Relaxed structures: Fm-3m LuS(100) on Pnma SrSnO3(010)

5 cells of LuS(100) on 2 of SrSnO3(010), with [031] along [101]; the film is strained by −4.2% and −4.2% in the plane and +0.3% along its normal. The learned potential PET-MAD placed the film on the substrate, for up to three pairs of terminations. DFT then relaxed up to 6 Å on each side of the interface, with the rest of the substrate held and the rest of the film rigid, and the same atoms of each slab alone.

The interface (25 Lu, 60 O, 25 S, 20 Sn and 20 Sr atoms), relaxed in r2SCAN+rVV10:
150
Lattice="5.7181 5.7189 0 -5.7181 5.7189 0 0 0 46.08" pbc="T T F"
O 2.564 2.946 6.763
O -5.422 5.806 6.762
O 0.296 5.806 6.762
O 2.564 8.664 6.763
Sr 0.093 2.667 6.937
Sr -2.945 5.524 6.937
Sr 2.773 5.524 6.937
Sr 0.093 8.386 6.937
O -1.177 4.031 8.558
O -1.682 6.889 8.562
O 4.036 6.889 8.562
O -1.177 9.75 8.558
Sn -0.009 5.705 8.774
Sn -2.849 8.565 8.776
Sn 2.87 8.565 8.776
Sn -0.009 11.425 8.774
O 1.186 1.665 9.054
O -4.045 4.523 9.053
O 1.673 4.523 9.053
O 1.186 7.384 9.054
O -2.487 2.777 10.805
Sr 0.024 3.024 10.832
O -0.372 5.635 10.804
O 5.347 5.635 10.804
Sr -2.881 5.88 10.832
Sr 2.837 5.88 10.832
O -2.487 8.496 10.805
Sr 0.023 8.742 10.832
O 1.242 1.615 12.544
O -4.101 4.475 12.544
O 1.617 4.475 12.544
O 1.242 7.334 12.544
Sn 0 0 12.826
Sn -2.859 2.859 12.826
Sn 2.859 2.86 12.826
Sn 0 5.719 12.826
O -1.242 4.103 13.108
O -1.617 6.963 13.108
O 4.101 6.963 13.108
O -1.242 9.822 13.108
Sr -0.029 2.712 14.846
O 2.479 2.93 14.846
Sr -2.83 5.571 14.846
Sr 2.888 5.571 14.846
O -5.338 5.79 14.846
O 0.38 5.79 14.846
Sr -0.029 8.431 14.846
O 2.479 8.649 14.846
O -1.242 4.103 16.584
O -1.617 6.963 16.584
O 4.101 6.963 16.584
O -1.242 9.822 16.584
Sn 0 0 16.866
Sn -2.859 2.859 16.866
Sn 2.859 2.86 16.866
Sn 0 5.719 16.866
O 1.242 1.615 17.149
O -4.101 4.475 17.149
O 1.617 4.475 17.149
O 1.242 7.334 17.149
O -2.479 2.789 18.887
Sr 0.029 3.007 18.887
O -0.38 5.648 18.887
O 5.338 5.648 18.887
Sr -2.888 5.867 18.887
Sr 2.83 5.867 18.887
O -2.479 8.508 18.887
Sr 0.029 8.726 18.887
O -4.125 4.481 20.593
O 1.256 7.29 20.557
O 1.253 1.639 20.705
O 1.601 4.458 20.797
Sn 5.71 5.72 20.905
Sn -0.027 5.764 20.918
Sn -2.821 8.587 20.931
Sn 2.84 8.574 20.878
O -1.275 4.15 21.099
O 4.139 6.986 21.095
O -1.665 6.946 21.16
O -1.235 9.814 21.23
Sr -0.018 2.852 22.732
Sr -2.885 5.447 22.815
O 2.437 8.555 22.837
O -5.341 5.633 22.947
Sr 2.805 5.86 22.897
O 0.268 5.948 22.99
Sr 0.121 8.582 23.037
O 2.642 2.814 23.103
O -1.395 1.515 24.159
O -1.424 4.234 24.225
Sn -0.031 0.28 24.937
Sn -0.054 5.567 25.027
Sn -2.607 8.486 25.035
O 1.2 9.692 25.067
Sn -2.618 2.836 25.216
O 1.935 6.394 25.167
O 4.051 4.564 25.536
O -0.759 7.801 25.518
O 1.428 3.516 25.838
O -3.096 6.786 25.993
Lu 0.058 9.411 26.763
Lu 2.324 5.304 26.872
Lu 1.057 1.89 27.316
Lu -1.511 6.363 27.398
S 4.506 6.285 28.23
S 0.957 7.342 28.246
S -0.145 4.121 28.331
S -3.73 5.148 28.318
S -2.374 8.709 28.307
Lu -2.43 2.869 28.404
Lu 4.396 6.315 30.926
Lu 0.972 7.454 30.948
Lu -2.463 8.61 30.944
S 0.971 1.738 30.973
S -2.468 2.87 31.02
Lu -0.195 4.019 30.972
Lu -3.612 5.146 30.976
S 2.109 5.168 31.003
S -1.334 6.316 30.967
S -0.18 9.736 31.007
Lu 0.964 1.737 33.7
Lu -2.467 2.881 33.7
S -0.18 4.024 33.7
S -3.611 5.168 33.7
Lu 2.107 5.168 33.7
Lu -1.324 6.312 33.7
S 4.395 6.312 33.7
S 0.964 7.456 33.7
S -2.467 8.6 33.7
Lu -0.18 9.743 33.7
S 0.964 1.736 36.338
S -2.467 2.88 36.338
S 2.107 5.167 36.338
S -1.324 6.311 36.338
S -0.18 9.743 36.338
Lu -0.18 4.023 36.424
Lu -3.611 5.167 36.424
Lu 4.395 6.311 36.424
Lu 0.964 7.455 36.424
Lu -2.467 8.598 36.424
Lu 0.965 1.734 38.91
Lu -2.466 2.877 38.91
Lu 2.109 5.165 38.91
Lu -1.322 6.309 38.91
Lu -0.178 9.74 38.91
S -0.178 4.022 39.323
S -3.609 5.166 39.323
S 4.396 6.309 39.323
S 0.966 7.453 39.323
S -2.465 8.597 39.323

The strained slab of Fm-3m LuS(100) alone (25 Lu and 25 S atoms), relaxed in r2SCAN+rVV10:
50
Lattice="5.7181 5.7189 0 -5.7181 5.7189 0 0 0 25.6" pbc="T T F"
S -0.181 4.037 7.132
S -3.612 5.181 7.132
S 4.393 6.325 7.132
S 0.962 7.468 7.132
S -2.468 8.612 7.132
Lu 0.962 1.75 7.626
Lu -2.468 2.893 7.626
Lu 2.106 5.181 7.626
Lu -1.325 6.325 7.626
Lu -0.181 9.756 7.626
Lu -0.182 4.038 9.954
Lu -3.612 5.181 9.954
Lu 4.393 6.325 9.954
Lu 0.962 7.469 9.954
Lu -2.469 8.613 9.954
S 0.962 1.75 10.187
S -2.469 2.894 10.187
S 2.106 5.181 10.187
S -1.325 6.325 10.187
S -0.181 9.757 10.187
Lu 0.962 1.751 12.801
Lu -2.469 2.895 12.801
S -0.182 4.039 12.801
S -3.613 5.183 12.801
Lu 2.105 5.183 12.801
Lu -1.326 6.326 12.801
S 4.392 6.326 12.801
S 0.962 7.47 12.801
S -2.469 8.614 12.801
Lu -0.182 9.758 12.801
S 0.962 1.751 15.438
S -2.469 2.894 15.438
S 2.105 5.182 15.438
S -1.326 6.326 15.438
S -0.182 9.757 15.438
Lu -0.182 4.038 15.524
Lu -3.613 5.181 15.524
Lu 4.393 6.325 15.524
Lu 0.962 7.469 15.524
Lu -2.469 8.613 15.524
Lu 0.963 1.748 18.01
Lu -2.468 2.892 18.01
Lu 2.107 5.179 18.01
Lu -1.324 6.323 18.01
Lu -0.18 9.755 18.01
S -0.18 4.036 18.423
S -3.611 5.18 18.423
S 4.394 6.324 18.423
S 0.963 7.468 18.423
S -2.468 8.611 18.423
